Relaxed surfaces of NaKSiZnSe4 (P4/nbm)

Miller indices refer to the conventional cell with roughly a = 7.8 Å, c = 6.4 Å. A slab's termination, or an adsorbate's site, needn't be the most stable one. Unless it was free, the lattice is the bulk crystal's, which may come from another functional.

A (110) slab (4 K, 4 Na, 16 Se, 4 Si and 4 Zn atoms), relaxed in r2SCAN+rVV10:
32
Lattice="6.4115 0 0 0 10.8588 0 0 0 26.4188" pbc="T T F"
K 3.206 0 7.981
Na 0 5.429 8.361
Se 5.098 2.751 8.629
Se 1.314 8.108 8.629
Zn 3.304 2.734 10.431
Zn 3.108 8.124 10.431
Se 1.553 0.94 10.508
Si 0.082 2.684 10.462
Se 1.546 4.458 10.506
Se 4.866 6.401 10.506
Si 6.33 8.175 10.462
Se 4.858 9.919 10.508
Se 5 2.698 12.209
Se 1.412 8.161 12.209
Na 0 0 13.238
K 3.206 0 13.211
Na 0 5.429 13.181
K 3.206 5.429 13.208
Se 1.412 2.732 14.21
Se 5 8.127 14.21
Se 4.866 0.972 15.913
Se 4.858 4.49 15.911
Se 1.553 6.369 15.911
Se 1.546 9.887 15.913
Zn 3.108 2.695 15.988
Si 6.33 2.745 15.956
Si 0.082 8.113 15.956
Zn 3.304 8.164 15.988
Se 1.314 2.679 17.789
Se 5.098 8.18 17.789
Na 0 0 18.058
K 3.206 5.429 18.437

A (100) slab (4 K, 4 Na, 16 Se, 4 Si and 4 Zn atoms), relaxed in r2SCAN+rVV10:
32
Lattice="6.4115 0 0 0 7.6783 0 0 0 29.5833" pbc="T T F"
Se 5.012 2.507 7.705
Se 1.399 5.172 7.705
Zn 3.206 3.839 8.81
K 3.206 0 8.924
Si 0 3.839 8.912
Na 0 0 9.408
Se 1.499 2.583 10.154
Se 4.913 5.095 10.154
Se 4.948 1.262 11.658
Se 1.464 6.417 11.658
Na 0 3.839 12.794
K 3.206 3.839 12.803
Si 0 0 12.914
Zn 3.206 0 12.904
Se 1.471 1.267 14.141
Se 4.941 6.412 14.141
Se 4.941 2.572 15.442
Se 1.471 5.106 15.442
Si 0 3.839 16.669
Zn 3.206 3.839 16.679
Na 0 0 16.789
K 3.206 0 16.78
Se 1.464 2.577 17.925
Se 4.948 5.101 17.925
Se 4.913 1.256 19.429
Se 1.499 6.422 19.429
Na 0 3.839 20.175
Si 0 0 20.671
K 3.206 3.839 20.659
Zn 3.206 0 20.773
Se 1.399 1.332 21.878
Se 5.012 6.346 21.878

A (101) slab (6 K, 6 Na, 24 Se, 6 Si and 6 Zn atoms), relaxed in r2SCAN+rVV10 with the first 32 atoms held:
48
Lattice="7.6783 0 0 0 10.0032 0 0 0 32.7848" pbc="T T F"
Se 5.092 4.086 12.168
Se 1.253 9.265 12.38
Si 0 1.162 12.701
Na 3.839 1.162 12.701
K 0 6.164 12.701
Zn 3.839 6.164 12.701
Se 1.253 3.063 13.023
Se 5.092 8.242 13.235
Se 6.425 1.139 14.629
Se 2.586 6.318 14.841
Zn 0 3.217 15.162
K 3.839 3.217 15.162
Na 0 8.219 15.162
Si 3.839 8.219 15.162
Se 2.586 0.116 15.483
Se 6.425 5.295 15.696
Se 5.092 8.196 17.089
Se 1.253 3.371 17.302
K 0 0.27 17.623
Zn 3.839 0.27 17.623
Si 0 5.272 17.623
Na 3.839 5.272 17.623
Se 1.253 7.172 17.944
Se 5.092 2.348 18.156
Se 6.425 5.249 19.55
Se 2.586 0.425 19.762
Na 0 2.325 20.083
Si 3.839 2.325 20.083
Zn 0 7.327 20.083
K 3.839 7.327 20.083
Se 2.586 4.225 20.405
Se 6.425 9.404 20.617
Se 5.669 4.708 8.669
Zn 5.446 2.439 9.458
Se 2.997 2.419 9.586
K 3.651 9.079 10.069
Na 0.471 3.705 10.201
Si 3.98 4.421 10.196
Se 2.514 6.105 10.52
Se 6.706 0.838 10.561
Se 4.812 2.649 22.224
Se 1.325 7.386 22.265
Si 7.538 9.069 22.588
Na 3.368 9.786 22.584
K 0.188 4.412 22.716
Se 0.842 1.069 23.199
Zn 6.072 1.049 23.327
Se 5.848 8.782 24.116

A (211) slab (8 K, 8 Na, 32 Se, 8 Si and 8 Zn atoms), relaxed in r2SCAN+rVV10 with the first 32 atoms held:
64
Lattice="10.0032 0 0 1.7844 12.4834 0 0 0 26.1546" pbc="T T F"
Zn 0.892 3.88 10.807
Na 5.894 3.88 10.807
Si 1.784 10.122 10.807
K 6.786 10.122 10.807
Se 1.807 12.412 11.005
Se 10.741 6.338 11.135
Se 2.97 2.689 11.467
Se 6.94 6.844 11.53
Se 3.685 9.098 11.597
Se 5.871 0.77 11.661
Se 9.887 9.605 11.992
Se 8.818 3.53 12.123
K 3.839 5.82 12.321
Si 8.841 5.82 12.321
Na 4.731 12.062 12.321
Zn 9.733 12.062 12.321
K 0.892 1.519 13.834
Si 5.894 1.519 13.834
Na 1.784 7.761 13.834
Zn 6.786 7.761 13.834
Se 5.917 3.809 14.032
Se 6.632 10.218 14.162
Se 8.864 6.569 14.494
Se 7.794 0.495 14.624
Se 2.831 10.725 14.557
Se 1.761 4.65 14.688
Se 3.993 1.002 15.019
Se 4.708 7.411 15.15
Zn 3.839 3.459 15.348
Na 8.841 3.459 15.348
Si 4.731 9.701 15.348
K 9.733 9.701 15.348
K 1.215 6.011 7.731
Se 6.056 8.694 8.037
Na 1.931 12.172 8.013
Se 4.844 2.573 8.146
Se 7.92 5.339 8.192
Zn 5.235 0.179 8.27
Se 8.959 11.476 8.275
Se 1.026 2.887 8.474
Si 6.216 6.577 8.642
Se 1.804 9.346 8.612
Se 4.166 5.832 9.113
Na 9.024 8.636 9.089
Se 4.757 12.164 9.074
K 7.98 1.997 9.211
Si 2.971 1.965 9.278
Zn 3.912 8.319 9.288
K 6.754 5.342 16.944
Si 1.76 5.374 16.877
Zn 2.603 11.504 16.866
Se 0.565 1.508 17.042
Se 1.758 7.659 17.08
Na 7.494 11.186 17.066
Si 8.518 0.762 17.513
Se 4.711 10.476 17.542
Se 3.706 4.452 17.681
Zn 9.5 7.16 17.885
Se 7.56 8.347 17.88
Se 6.814 2 17.962
Se 9.891 4.767 18.008
Na 4.585 7.651 18.141
Se 10.463 11.129 18.117
K 3.516 1.328 18.424

A (201) slab (8 K, 8 Na, 32 Se, 8 Si and 8 Zn atoms), relaxed in r2SCAN+rVV10 with the first 40 atoms held:
64
Lattice="7.6783 0 0 0 14.946 0 0 0 32.3899" pbc="T T F"
Se 1.253 1.484 12.579
Se 2.586 8.957 12.579
Na 0 7.057 12.901
Si 3.839 7.057 12.901
Si 0 14.53 12.901
Na 3.839 14.53 12.901
Se 2.586 5.157 13.224
Se 1.253 12.63 13.224
Se 6.425 4.472 14.368
Se 5.092 11.945 14.368
Zn 0 2.334 14.548
K 3.839 2.334 14.548
K 0 9.807 14.548
Zn 3.839 9.807 14.548
Se 6.425 0.197 14.728
Se 5.092 7.67 14.728
Se 1.253 6.985 15.872
Se 2.586 14.458 15.872
Si 0 5.084 16.195
Na 3.839 5.084 16.195
Na 0 12.557 16.195
Si 3.839 12.557 16.195
Se 1.253 3.184 16.517
Se 2.586 10.657 16.517
Se 5.092 2.499 17.661
Se 6.425 9.972 17.661
K 0 0.362 17.842
Zn 3.839 0.362 17.842
Zn 0 7.835 17.842
K 3.839 7.835 17.842
Se 6.425 5.697 18.022
Se 5.092 13.17 18.022
Se 2.586 5.012 19.166
Se 1.253 12.485 19.166
Na 0 3.112 19.489
Si 3.839 3.112 19.489
Si 0 10.585 19.489
Na 3.839 10.585 19.489
Se 2.586 1.212 19.811
Se 1.253 8.685 19.811
Se 5.87 1.912 8.156
Se 2.615 3.712 9.192
Se 3.15 14.835 9.495
Zn 5.586 14.888 9.478
Si 4.052 2.03 9.576
Na 0.695 1.218 9.652
Se 6.674 13.561 11.013
K 7.569 4.171 11.103
Se 5.17 6.603 11.103
K 3.576 11.687 11.082
Zn 3.839 4.494 11.22
Se 4.998 2.339 11.635
Se 6.519 0.357 20.755
Zn 0 13.148 21.169
K 0.263 5.954 21.308
Se 6.347 11.039 21.287
K 3.948 13.471 21.287
Se 4.843 4.081 21.377
Na 3.144 1.478 22.738
Si 7.465 0.665 22.813
Se 0.689 2.807 22.895
Zn 5.932 2.754 22.912
Se 1.224 13.929 23.198
Se 5.648 0.784 24.234

A (212) slab (10 K, 10 Na, 40 Se, 10 Si and 10 Zn atoms), relaxed in r2SCAN+rVV10 with the first 30 atoms held:
80
Lattice="10.0032 0 0 4.1094 16.126 0 0 0 26.6674" pbc="T T F"
Se 1.807 1.257 11.451
Se 9.887 6.673 11.5
K 6.786 7.964 11.576
Si 11.788 7.964 11.576
Na 8.841 16.027 11.576
Zn 13.842 16.027 11.576
Se 8.864 10.59 11.857
Se 7.655 0.932 12.467
Si 4.731 3.557 12.748
K 9.733 3.557 12.748
Zn 6.786 11.62 12.748
Na 11.788 11.62 12.748
Se 6.632 4.848 12.824
Se 4.708 10.264 12.874
Se 3.685 14.181 13.231
Se 2.831 4.652 13.436
Se 11.811 8.569 13.794
Se 9.887 13.985 13.843
Na 4.731 7.213 13.92
Zn 9.733 7.213 13.92
K 6.786 15.276 13.92
Si 11.788 15.276 13.92
Se 4.754 1.776 14.201
Se 7.655 8.244 14.81
Zn 2.677 2.806 15.091
Na 7.678 2.806 15.091
Si 4.731 10.869 15.091
K 9.733 10.869 15.091
Se 0.599 1.45 15.217
Se 6.632 12.16 15.168
Se 10.4 6.466 7.665
K 3.704 5.175 7.76
Se 1.654 2.656 7.911
Se 3.779 0.029 8.06
Se 8.722 11.898 8.194
Na 6.11 13.118 8.204
Zn 9.072 14.237 8.598
Si 8.826 5.449 8.689
Se 6.776 6.288 8.761
Na 8.82 8.97 8.841
K 7.074 0.858 8.961
Se 5.759 10.158 8.964
Se 4.155 15.463 9.079
Si 1.806 0.848 9.155
Se 8.801 3.45 9.64
Zn 3.941 9.019 9.676
Se 11.681 9.756 10.156
Na 1.912 4.189 10.439
Zn 6.651 4.386 10.433
K 3.8 12.406 10.359
Se 4.69 2.936 10.532
Si 8.805 12.355 10.455
Se 10.613 13.83 10.458
Se 3.648 6.855 10.825
Se 6.949 13.528 11.127
Se 9.57 5.305 15.54
Se 12.871 11.978 15.843
Se 11.829 15.897 16.136
Se 5.906 5.003 16.21
Si 7.714 6.478 16.212
Zn 9.867 14.447 16.234
Na 4.604 14.644 16.229
K 2.716 6.427 16.308
Se 4.838 9.077 16.512
Zn 2.575 9.814 16.991
Se 7.718 15.383 17.028
Si 0.6 1.86 17.513
Se 2.361 3.371 17.589
K 5.335 1.849 17.706
Se 10.76 8.676 17.704
Na 7.698 9.864 17.826
Se 9.742 12.545 17.906
Si 7.693 13.385 17.979
Zn 7.447 4.596 18.069
Na 10.409 5.715 18.463
Se 7.797 6.935 18.473
Se 8.631 2.678 18.607
Se 0.752 0.052 18.757
K 12.815 13.658 18.907
Se 6.119 12.367 19.002

A (111) slab (6 K, 6 Na, 24 Se, 6 Si and 6 Zn atoms), relaxed in r2SCAN+rVV10 with the first 20 atoms held:
48
Lattice="10.0032 0 0 4.1094 9.1201 0 0 0 27.9901" pbc="T T F"
K 0.892 0.577 11.923
Si 5.894 0.577 11.923
Si 2.947 5.137 11.923
K 7.948 5.137 11.923
Se 4.847 6.365 12.329
Se 2.97 3.042 12.87
Se 11.05 6.018 12.87
Se 8.818 2.466 13.768
Na 5.894 3.809 13.995
Zn 10.895 3.809 13.995
Zn 7.948 8.369 13.995
Na 12.95 8.369 13.995
Se 5.917 0.591 14.222
Se 1.761 0.016 15.12
Se 7.794 6.16 15.12
Se 3.993 5.813 15.661
K 3.839 2.481 16.067
Si 8.841 2.481 16.067
Si 5.894 7.041 16.067
K 10.895 7.041 16.067
Se 4.556 0.229 7.743
K 7.062 2.671 7.833
Si 7.123 8.101 8.56
Se 7.221 5.893 8.784
Se 5.037 8.756 8.819
Na 2.831 2.218 9.63
Se 2.947 5.133 9.612
Na 10.267 6.352 9.767
Se 9.895 3.25 9.884
Zn 4.949 6.486 9.854
Zn 8.2 2.006 10.716
Se 5.859 2.68 11.027
Se 11.886 8.78 11.013
Se 8.107 8.473 11.485
Se 10.736 3.705 16.505
Se 8.875 0.377 16.963
Se 6.957 3.398 16.977
Zn 6.535 1.052 17.274
Zn 3.892 5.692 18.136
Se 8.949 8.927 18.107
Na 8.577 5.826 18.223
Na 1.9 0.84 18.36
Se 5.894 7.045 18.378
Se 3.804 3.421 19.171
Se 11.622 6.285 19.206
Si 11.721 4.077 19.43
K 7.672 0.386 20.157
Se 10.179 2.829 20.247

A (301) slab (10 K, 10 Na, 40 Se, 10 Si and 10 Zn atoms), relaxed in r2SCAN+rVV10 with the first 28 atoms held:
80
Lattice="7.6783 0 0 0 20.7104 0 0 0 27.4979" pbc="T T F"
Zn 0 7.508 11.966
K 3.839 7.508 11.966
Na 0 17.864 11.966
Si 3.839 17.864 11.966
Se 6.425 5.427 12.484
Se 1.253 12.31 12.534
Se 5.092 2.212 12.637
Se 2.586 16.039 12.587
K 0 0.131 13.155
Zn 3.839 0.131 13.155
Si 0 10.486 13.155
Na 3.839 10.486 13.155
Se 2.586 4.933 13.723
Se 5.092 18.759 13.673
Se 1.253 8.661 13.775
Se 6.425 15.545 13.825
Na 0 3.108 14.343
Si 3.839 3.108 14.343
Zn 0 13.463 14.343
K 3.839 13.463 14.343
Se 6.425 11.381 14.861
Se 1.253 18.265 14.911
Se 2.586 1.283 14.964
Se 5.092 8.167 15.014
K 0 6.085 15.532
Zn 3.839 6.085 15.532
Si 0 16.44 15.532
Na 3.839 16.44 15.532
K 7.563 6.552 7.414
Se 1.618 0.383 7.837
Se 5.333 11.28 7.935
Na 3.703 18.325 8.302
Se 1.036 17.398 8.703
Se 4.829 6.921 8.766
Zn 4.514 9.163 8.796
Se 2.618 13.796 8.862
Se 6.525 3.69 8.999
Si 0.813 19.501 9.158
Zn 0.175 1.711 9.509
K 4.057 1.513 9.625
Na 0.086 11.301 9.616
Si 3.92 12.048 9.553
Se 6.637 20.29 10.132
Se 1.344 6.337 10.198
Se 2.717 10.197 10.155
Se 5.148 16.999 10.311
K 0.027 14.767 10.614
Na 4.014 4.757 10.665
Zn 3.785 14.907 10.703
Si 0.044 4.579 10.783
Se 1.372 2.765 11.349
Se 5.107 12.929 11.33
Se 2.553 19.683 11.278
Se 6.404 9.565 11.496
Se 5.114 4.028 16.002
Se 2.467 10.829 16.149
Se 6.41 0.665 16.168
Se 1.286 14.621 16.22
Si 3.796 9.015 16.715
Na 7.503 8.836 16.833
Zn 0.054 19.397 16.795
K 3.812 19.537 16.883
Se 6.369 17.305 17.187
Se 1.122 3.397 17.343
Se 2.495 7.257 17.3
Se 4.881 14.013 17.366
Si 7.598 1.545 17.944
Na 3.753 2.293 17.882
K 7.461 12.08 17.873
Zn 3.664 11.883 17.989
Si 3.026 14.803 18.339
Se 4.992 9.903 18.499
Se 1.221 20.508 18.635
Zn 7.003 4.431 18.702
Se 6.688 6.673 18.732
Se 2.803 16.906 18.795
Na 0.136 15.978 19.195
Se 6.184 2.314 19.563
Se 2.221 13.21 19.661
K 3.955 7.042 20.084
